Relaxed structures from a DFT study of the aqueous equilibrium [Bi(H2O)8]³⁺ + H3SiO4⁻ ⇌ [Bi(H3SiO4)(H2O)7]²⁺ + H2O; ligand, in any protonation state: silicate

They can include metastable forms and fragments. Learned potentials proposed many of the starting structures.

A dissolved species (1 Bi, 15 H, 10 O and 1 Si atoms, charge +2, singlet), relaxed in B3LYP-D4 in a continuum of water:
27
pbc="F F F"
Bi 0.116 0 -1.149
O 0.19 -1.163 0.664
Si -0.066 -0.87 2.218
O 1.035 0.288 2.652
O -1.608 -0.298 2.354
O 0.028 -2.177 3.194
O -2.007 -1.308 -1.659
O -0.252 2.382 -2.39
O 0.74 -2.211 -2.26
O -1.864 1.043 -0.026
O 2.63 -0.212 -1.208
O 1.149 1.726 0.319
H 1.043 0.64 3.555
H -1.97 -0.04 3.216
H 0.887 -2.597 3.349
H -2.112 -1.514 -2.603
H -2.778 -0.765 -1.425
H -1.184 2.652 -2.382
H 0.218 3.105 -1.943
H 0.079 -2.903 -2.088
H 1.578 -2.571 -1.924
H -1.742 2.001 0.074
H -1.964 0.684 0.89
H 2.984 -0.428 -2.087
H 3.054 0.626 -0.955
H 0.594 2.522 0.371
H 1.224 1.389 1.245

A dissolved species (1 Bi, 13 H, 9 O and 1 Si atoms, charge +2, singlet), relaxed in B3LYP-D4 in a continuum of water:
24
pbc="F F F"
Bi 1.03 -0.365 -1.031
O -0.111 0.789 0.33
Si -1.277 0.465 1.389
O -2.507 -0.231 0.541
O -1.895 1.781 2.128
O -0.627 -0.599 2.474
O 2.892 -0.18 0.612
O -1.15 -1.557 -1.468
O 2.22 1.794 -1.346
O -0.208 1.068 -2.685
O 0.79 -2.159 0.698
H 0.324 -1.807 1.494
H 2.933 0.686 1.052
H -1.147 1.153 -2.445
H 3.168 1.694 -1.538
H -1.157 -0.925 3.217
H -1.832 -1.199 -0.851
H -1.36 2.259 2.781
H -3.303 -0.547 0.995
H 2.808 -0.833 1.327
H -0.206 0.685 -3.579
H -1.473 -1.349 -2.361
H 1.844 2.268 -2.107
H 0.242 -2.892 0.372

A dissolved species (1 Bi, 15 H, 10 O and 1 Si atoms, charge +2, singlet), relaxed in B3LYP-D4 in a continuum of water:
27
pbc="F F F"
Bi -0.878 -0.595 -0.221
O 0.193 1.255 -0.502
Si 1.539 1.89 0.09
O 1.897 3.386 -0.459
O 2.747 0.815 -0.267
O 1.335 2.024 1.722
O -0.221 -0.213 2.149
O -2.634 0.774 0.971
O -2.383 0.572 -1.924
O -1.056 -2.96 1.113
O 1.41 -1.567 -0.113
O -0.038 -1.192 -2.537
H 2.167 3.498 -1.384
H 3.657 0.984 0.022
H 2.053 2.355 2.284
H 0.347 0.59 2.231
H 0.314 -0.952 2.485
H -3.487 0.775 0.506
H -2.821 0.456 1.87
H -1.855 1.15 -2.501
H -2.814 -0.058 -2.526
H -1.901 -3.033 1.586
H -1.055 -3.709 0.495
H 2.082 -0.843 -0.163
H 1.56 -2.012 0.738
H 0.582 -1.939 -2.515
H -0.743 -1.453 -3.153

A dissolved species (1 Bi, 13 H, 9 O and 1 Si atoms, charge +2, singlet), relaxed in B3LYP-D4 in a continuum of water:
24
pbc="F F F"
Bi 1.018 -0.299 -0.982
O -0.141 0.79 0.413
Si -1.351 0.439 1.414
O -2.561 -0.188 0.488
O -1.969 1.729 2.195
O -0.756 -0.689 2.465
O 2.811 -0.128 0.746
O -1.142 -1.506 -1.477
O 2.168 1.896 -1.21
O -0.223 1.172 -2.601
O 0.781 -2.139 0.698
H 0.276 -1.819 1.484
H 3.001 -0.992 1.15
H -1.164 1.235 -2.364
H 3.132 1.832 -1.32
H -1.319 -1.053 3.165
H -1.845 -1.142 -0.888
H -1.446 2.169 2.883
H -3.387 -0.495 0.89
H 3.662 0.195 0.402
H -0.21 0.816 -3.506
H -1.434 -1.312 -2.383
H 1.84 2.363 -1.998
H 0.259 -2.874 0.335

A dissolved species (1 Bi, 13 H, 9 O and 1 Si atoms, charge +2, singlet), relaxed in B3LYP-D4 in a continuum of water:
24
pbc="F F F"
Bi -1.067 0.574 0.74
O -0.516 -0.614 -0.963
Si 0.853 -1.206 -1.55
O 0.687 -2.145 -2.874
O 1.491 -2.163 -0.368
O 1.815 0.105 -1.854
O 0.384 -1.028 1.838
O -2.805 -1.203 0.831
O -0.042 1.793 2.91
O 0.796 1.895 -0.076
O -2.41 1.697 -1.03
H -2.013 1.589 -1.912
H 0.456 -1.739 -3.723
H 0.922 1.713 2.999
H 0.913 -1.556 1.188
H -2.489 -2.039 0.446
H 1.4 2.159 0.639
H 2.715 -0.002 -2.197
H 2.351 -2.598 -0.477
H -2.5 2.657 -0.899
H 1.021 -0.623 2.451
H -3.091 -1.422 1.735
H 1.339 1.405 -0.744
H -0.209 2.75 2.889

A dissolved species (1 Bi, 11 H, 8 O and 1 Si atoms, charge +2, singlet), relaxed in B3LYP-D4 in a continuum of water:
21
pbc="F F F"
Bi -1.147 -1.162 -0.633
O 0.94 2.106 -0.608
Si 1.039 1.139 0.727
O -0.292 0.235 0.704
O 2.307 0.094 0.63
O 1.236 2.008 2.092
O 1.132 -2.019 -0.652
O -0.55 0.544 -2.268
O -3.139 0.056 0.058
O -1.41 -2.383 1.453
H 1.467 -2.195 -1.548
H -0.721 -2.163 2.105
H -2.937 0.953 0.379
H 0.663 2.772 2.261
H 0.041 1.235 -1.874
H 3.222 0.412 0.585
H 1.764 -1.38 -0.236
H -1.381 -3.35 1.349
H -3.797 0.168 -0.651
H 1.646 2.735 -0.824
H -0.085 0.192 -3.047

A dissolved species (1 Bi, 13 H, 9 O and 1 Si atoms, charge +2, singlet), relaxed in B3LYP-D4 in a continuum of water:
24
pbc="F F F"
Bi -0.953 0.743 0.638
O -0.527 -0.509 -1.06
Si 0.796 -1.172 -1.678
O 0.574 -2.013 -3.058
O 1.415 -2.126 -0.475
O 1.816 0.074 -2.036
O 0.662 -0.709 1.714
O -2.595 -1.094 1.04
O 0.067 2.092 2.73
O 0.992 1.907 -0.189
O -2.29 1.915 -1.123
H -1.889 1.831 -2.005
H 0.112 -2.865 -3.03
H 0.553 1.508 3.334
H 0.28 -1.195 2.464
H -2.815 -1.223 1.979
H 1.631 2.11 0.516
H 2.699 -0.086 -2.403
H 2.251 -2.602 -0.598
H -2.381 2.871 -0.968
H 1.01 -1.388 1.081
H -2.26 -1.953 0.729
H 1.479 1.388 -0.879
H -0.627 2.496 3.277

A dissolved species (1 Bi, 17 H, 11 O and 1 Si atoms, charge +2, singlet), relaxed in B3LYP-D4 in a continuum of water:
30
pbc="F F F"
Bi 0.203 0.029 -0.741
O -0.2 1.285 1.013
Si -0.577 1.002 2.539
O -0.724 2.327 3.488
O 0.653 0.109 3.188
O -1.989 0.132 2.526
O 0.261 2.366 -1.671
O -1.552 -1.466 0.331
O 1.51 -1.316 0.99
O 2.624 0.748 -0.672
O -2.113 0.62 -1.553
O 0.698 -0.053 -3.419
O 0.548 -2.47 -1.834
H -1.478 2.921 3.355
H 0.604 -0.204 4.104
H -2.397 -0.139 3.363
H 0.332 3.002 -0.938
H 1.046 2.521 -2.223
H -1.883 -1.036 1.156
H -1.154 -2.304 0.617
H 1.211 -2.239 1.009
H 1.324 -0.956 1.89
H 2.989 0.96 -1.548
H 3.174 0.025 -0.325
H -2.686 -0.163 -1.609
H -2.114 1.012 -2.442
H -0.026 0.292 -3.966
H 0.654 -1.02 -3.518
H 1.288 -2.946 -1.425
H -0.225 -3.038 -1.683

A dissolved species (1 Bi, 17 H, 11 O and 1 Si atoms, charge +2, singlet), relaxed in B3LYP-D4 in a continuum of water:
30
pbc="F F F"
Bi 0.189 -0.097 -0.677
O -0.236 1.281 0.99
Si -0.671 1.086 2.516
O -1.02 2.486 3.289
O 0.557 0.244 3.24
O -2.008 0.128 2.695
O 0.183 2.22 -1.7
O -1.491 -1.572 0.53
O 1.575 -1.189 1.144
O 2.614 0.626 -0.825
O -2.152 0.414 -1.485
O 0.637 -0.218 -3.347
O 0.663 -2.686 -1.315
H -0.432 3.247 3.174
H 0.459 -0.054 4.157
H -2.887 0.533 2.633
H 0.099 2.84 -0.955
H 1.027 2.446 -2.126
H -1.066 -2.385 0.847
H -1.838 -1.122 1.334
H 1.372 -2.138 1.188
H 1.322 -0.814 2.022
H 2.938 0.656 -1.741
H 3.17 -0.03 -0.371
H -2.697 -0.388 -1.557
H -2.16 0.815 -2.37
H 0.182 0.493 -3.827
H 0.279 -1.039 -3.721
H 1.45 -2.753 -1.88
H -0.061 -3.031 -1.863

A dissolved species (1 Bi, 15 H, 10 O and 1 Si atoms, charge +2, singlet), relaxed in B3LYP-D4 in a continuum of water:
27
pbc="F F F"
Bi -0.886 -0.605 -0.226
O 0.189 1.244 -0.506
Si 1.534 1.879 0.088
O 1.892 3.376 -0.461
O 2.742 0.804 -0.267
O 1.326 2.014 1.72
O -0.229 -0.224 2.145
O -2.627 0.79 0.956
O -2.416 0.533 -1.924
O -1.07 -2.968 1.106
O 1.404 -1.578 -0.116
O -0.043 -1.21 -2.54
H 2.163 3.488 -1.385
H 3.652 0.974 0.024
H 2.043 2.345 2.283
H 0.34 0.579 2.228
H 0.303 -0.963 2.484
H -3.492 0.765 0.514
H -2.787 0.502 1.871
H -2.004 1.354 -2.244
H -2.553 -0.007 -2.72
H -1.927 -3.051 1.554
H -1.04 -3.72 0.492
H 2.076 -0.854 -0.166
H 1.553 -2.02 0.736
H 0.6 -1.938 -2.504
H -0.743 -1.508 -3.144

A dissolved species (1 Bi, 15 H, 10 O and 1 Si atoms, charge +2, singlet), relaxed in B3LYP-D4 in a continuum of water:
27
pbc="F F F"
Bi -0.868 -0.581 -0.223
O 0.207 1.267 -0.504
Si 1.553 1.899 0.091
O 1.915 3.395 -0.457
O 2.761 0.822 -0.261
O 1.345 2.035 1.722
O -0.217 -0.196 2.149
O -2.631 0.779 0.969
O -2.382 0.565 -1.932
O -1.063 -2.943 1.108
O 1.42 -1.557 -0.109
O -0.023 -1.175 -2.54
H 2.192 3.507 -1.38
H 3.671 0.993 0.027
H 2.062 2.366 2.285
H 0.353 0.605 2.231
H 0.313 -0.936 2.49
H -3.488 0.781 0.51
H -2.811 0.452 1.866
H -1.866 0.894 -2.688
H -3.026 -0.053 -2.317
H -1.924 -3.022 1.551
H -1.035 -3.693 0.491
H 2.093 -0.834 -0.159
H 1.569 -2.002 0.742
H 0.607 -1.914 -2.511
H -0.727 -1.453 -3.149

A dissolved species with 12 outer waters (1 Bi, 41 H, 23 O and 1 Si atoms, charge +2, singlet), relaxed in B3LYP-D4 in a continuum of water:
66
pbc="F F F"
Bi 0.585 0.125 -0.501
O 0.487 1.588 1.201
Si 0.201 1.433 2.781
O -0.015 2.89 3.509
O 1.49 0.659 3.426
O -1.153 0.515 3.06
O 0.741 2.361 -1.809
O -1.072 -1.215 0.965
O 2.031 -1.012 1.345
O 2.944 0.604 -1.096
O -1.799 0.89 -1.023
O 0.224 -0.316 -3.195
O 0.945 -2.461 -1.109
H -0.948 3.183 3.531
H 1.468 0.357 4.375
H -1.972 1.067 3.108
H 0.547 3.105 -1.177
H 1.646 2.507 -2.126
H -0.624 -2.034 1.277
H -1.26 -0.676 1.773
H 1.619 -1.883 1.558
H 1.984 -0.481 2.177
H 3.012 0.536 -2.088
H 3.57 -0.065 -0.732
H -2.354 0.071 -1.084
H -1.806 1.285 -1.927
H -0.382 0.381 -3.521
H -0.289 -1.156 -3.232
H 1.816 -2.583 -1.568
H 0.239 -2.678 -1.761
O 3.426 -2.732 -2.17
H 3.897 -2.315 -1.413
H 3.524 -2.1 -2.899
O -1.198 -2.615 -2.8
H -1.531 -3.328 -3.365
H -1.944 -2.336 -2.209
O -2.688 3.161 0.374
H -2.479 2.307 -0.064
H -1.838 3.647 0.323
O -0.005 3.976 0.169
H 0.523 4.704 0.53
H 0.236 3.161 0.691
O 2.775 0.435 -3.771
H 3.31 -0.196 -4.275
H 1.87 0.045 -3.72
O -2.835 2.649 3.023
H -3.704 2.841 3.405
H -2.896 2.866 2.053
O -1.338 1.962 -3.494
H -0.57 2.418 -3.083
H -1.781 2.601 -4.072
O 4.37 -1.422 0.07
H 5.202 -1.319 0.556
H 3.637 -1.365 0.73
O 0.603 -3.324 1.38
H 0.66 -4.245 1.672
H 0.758 -3.302 0.402
O -2.924 -1.573 -1.003
H -2.414 -1.635 -0.164
H -3.858 -1.817 -0.801
O -5.549 -2.26 -0.559
H -6.073 -1.539 -0.175
H -5.654 -2.994 0.068
O 1.415 -0.115 5.987
H 0.909 -0.932 6.119
H 2.294 -0.31 6.35

A dissolved species with 12 outer waters (1 Bi, 37 H, 21 O and 1 Si atoms, charge +2, singlet), relaxed in B3LYP-D4 in a continuum of water:
60
pbc="F F F"
Bi 1.345 0.221 -0.762
O -0.049 1.249 0.396
Si -1.579 1.359 0.878
O -2.571 0.791 -0.303
O -1.87 2.944 1.182
O -1.881 0.439 2.207
O 3.034 0.743 1.015
O -0.744 -1.094 -1.425
O 2.092 2.605 -0.981
O 0.481 1.33 -2.775
O 1.032 -1.509 1.113
H 0.677 -1.021 1.875
H 2.633 1.305 1.733
H -0.509 1.453 -2.8
H 3.079 2.699 -0.874
H -1.167 0.441 2.908
H -1.49 -0.517 -1.145
H -1.055 3.498 1.132
H -3.414 0.289 -0.093
H 3.345 -0.098 1.44
H 0.687 0.775 -3.574
H -0.841 -1.91 -0.862
H 1.873 2.836 -1.9
H 0.328 -2.179 0.881
O 4.672 2.537 -0.283
H 5.291 2.14 -0.915
H 4.331 1.787 0.256
O -0.97 -3.072 0.355
H -1.736 -2.845 0.936
H -0.941 -4.054 0.251
O 0.684 4.049 1.026
H 1.133 3.634 0.256
H 0.932 4.986 1.007
O 0.109 0.534 3.973
H 0.762 1.176 3.602
H 0.603 -0.289 4.108
O -4.712 -0.65 0.279
H -4.248 -1.301 0.858
H -5.025 -1.158 -0.485
O 1.845 2.339 2.841
H 2.432 2.81 3.452
H 1.421 3.036 2.28
O 3.62 -1.707 2.036
H 2.725 -1.943 1.706
H 4.238 -2.225 1.497
O 0.8 -0.247 -4.956
H -0.06 -0.696 -4.776
H 1.472 -0.94 -4.862
O -2.98 -2.036 1.894
H -2.561 -1.165 2.113
H -3.239 -2.43 2.741
O -0.873 -5.792 0.073
H 0.009 -6.161 0.238
H -1.1 -6.095 -0.821
O -2.209 1.498 -2.974
H -2.467 1.301 -2.047
H -2.268 0.637 -3.435
O -1.634 -1.117 -4.045
H -1.332 -1.307 -3.127
H -2.161 -1.882 -4.319
